Relaxed structures: Fm-3m MnO(100) on F-43m InP(110)

4 cells of MnO(100) on 3 of InP(110), with [01-1] along [001]; the film is strained by −0.6% and −4.4% in the plane and +2.8% along its normal. The learned potential PET-MAD placed the film on the substrate, for up to three pairs of terminations. DFT then relaxed up to 6 Å on each side of the interface, with the rest of the substrate held and the rest of the film rigid, and the same atoms of each slab alone.

The strained slab of Fm-3m MnO(100) alone (72 Mn and 72 O atoms), relaxed in r2SCAN+rVV10:
144
Lattice="0 5.886 0 -12.4861 0 0 0 0 32" pbc="T T F"
Mn -12.108 1.088 6.984
Mn -8.986 1.088 6.984
Mn -5.865 1.088 6.984
Mn -2.743 1.088 6.984
O -10.547 2.549 6.979
O -7.425 2.549 6.979
O -4.304 2.549 6.979
O -1.182 2.549 6.979
Mn -12.108 4.031 6.984
Mn -8.986 4.031 6.984
Mn -5.865 4.031 6.984
Mn -2.743 4.031 6.984
O -10.547 5.492 6.979
O -7.425 5.492 6.979
O -4.304 5.492 6.979
O -1.182 5.492 6.979
O -12.108 1.024 9.209
O -8.986 1.024 9.209
O -5.865 1.024 9.209
O -2.743 1.024 9.209
Mn -10.547 2.495 9.204
Mn -7.425 2.495 9.204
Mn -4.304 2.495 9.204
Mn -1.182 2.495 9.204
O -12.108 3.967 9.209
O -8.986 3.967 9.209
O -5.865 3.967 9.209
O -2.743 3.967 9.209
Mn -10.547 5.438 9.204
Mn -7.425 5.438 9.204
Mn -4.304 5.438 9.204
Mn -1.182 5.438 9.204
Mn -12.108 0.962 11.477
Mn -8.986 0.962 11.477
Mn -5.865 0.962 11.477
Mn -2.743 0.962 11.477
O -10.547 2.434 11.477
O -7.425 2.434 11.477
O -4.304 2.434 11.477
O -1.182 2.434 11.477
Mn -12.108 3.905 11.477
Mn -8.986 3.905 11.477
Mn -5.865 3.905 11.477
Mn -2.743 3.905 11.477
O -10.547 5.377 11.477
O -7.425 5.377 11.477
O -4.304 5.377 11.477
O -1.182 5.377 11.477
O -12.108 0.902 13.741
O -8.986 0.902 13.741
O -5.865 0.902 13.741
O -2.743 0.902 13.741
Mn -10.547 2.373 13.741
Mn -7.425 2.373 13.741
Mn -4.304 2.373 13.741
Mn -1.182 2.373 13.741
O -12.108 3.845 13.741
O -8.986 3.845 13.741
O -5.865 3.845 13.741
O -2.743 3.845 13.741
Mn -10.547 5.316 13.741
Mn -7.425 5.316 13.741
Mn -4.304 5.316 13.741
Mn -1.182 5.316 13.741
Mn -12.108 0.842 16
Mn -8.986 0.842 16
Mn -5.865 0.842 16
Mn -2.743 0.842 16
O -10.547 2.313 16
O -7.425 2.313 16
O -4.304 2.313 16
O -1.182 2.313 16
Mn -12.108 3.785 16
Mn -8.986 3.785 16
Mn -5.865 3.785 16
Mn -2.743 3.785 16
O -10.547 5.256 16
O -7.425 5.256 16
O -4.304 5.256 16
O -1.182 5.256 16
O -12.108 0.781 18.259
O -8.986 0.781 18.259
O -5.865 0.781 18.259
O -2.743 0.781 18.259
Mn -10.547 2.253 18.259
Mn -7.425 2.253 18.259
Mn -4.304 2.253 18.259
Mn -1.182 2.253 18.259
O -12.108 3.725 18.259
O -8.986 3.725 18.259
O -5.865 3.725 18.259
O -2.743 3.725 18.259
Mn -10.547 5.196 18.259
Mn -7.425 5.196 18.259
Mn -4.304 5.196 18.259
Mn -1.182 5.196 18.259
Mn -12.108 0.722 20.519
Mn -8.986 0.722 20.519
Mn -5.865 0.722 20.519
Mn -2.743 0.722 20.519
O -10.547 2.193 20.519
O -7.425 2.193 20.519
O -4.304 2.193 20.519
O -1.182 2.193 20.519
Mn -12.108 3.665 20.519
Mn -8.986 3.665 20.519
Mn -5.865 3.665 20.519
Mn -2.743 3.665 20.519
O -10.547 5.136 20.519
O -7.425 5.136 20.519
O -4.304 5.136 20.519
O -1.182 5.136 20.519
O -12.108 0.661 22.778
O -8.986 0.661 22.778
O -5.865 0.661 22.778
O -2.743 0.661 22.778
Mn -10.547 2.133 22.778
Mn -7.425 2.133 22.778
Mn -4.304 2.133 22.778
Mn -1.182 2.133 22.778
O -12.108 3.604 22.778
O -8.986 3.604 22.778
O -5.865 3.604 22.778
O -2.743 3.604 22.778
Mn -10.547 5.076 22.778
Mn -7.425 5.076 22.778
Mn -4.304 5.076 22.778
Mn -1.182 5.076 22.778
Mn -12.108 0.602 25.037
Mn -8.986 0.602 25.037
Mn -5.865 0.602 25.037
Mn -2.743 0.602 25.037
O -10.547 2.073 25.037
O -7.425 2.073 25.037
O -4.304 2.073 25.037
O -1.182 2.073 25.037
Mn -12.108 3.545 25.037
Mn -8.986 3.545 25.037
Mn -5.865 3.545 25.037
Mn -2.743 3.545 25.037
O -10.547 5.016 25.037
O -7.425 5.016 25.037
O -4.304 5.016 25.037
O -1.182 5.016 25.037
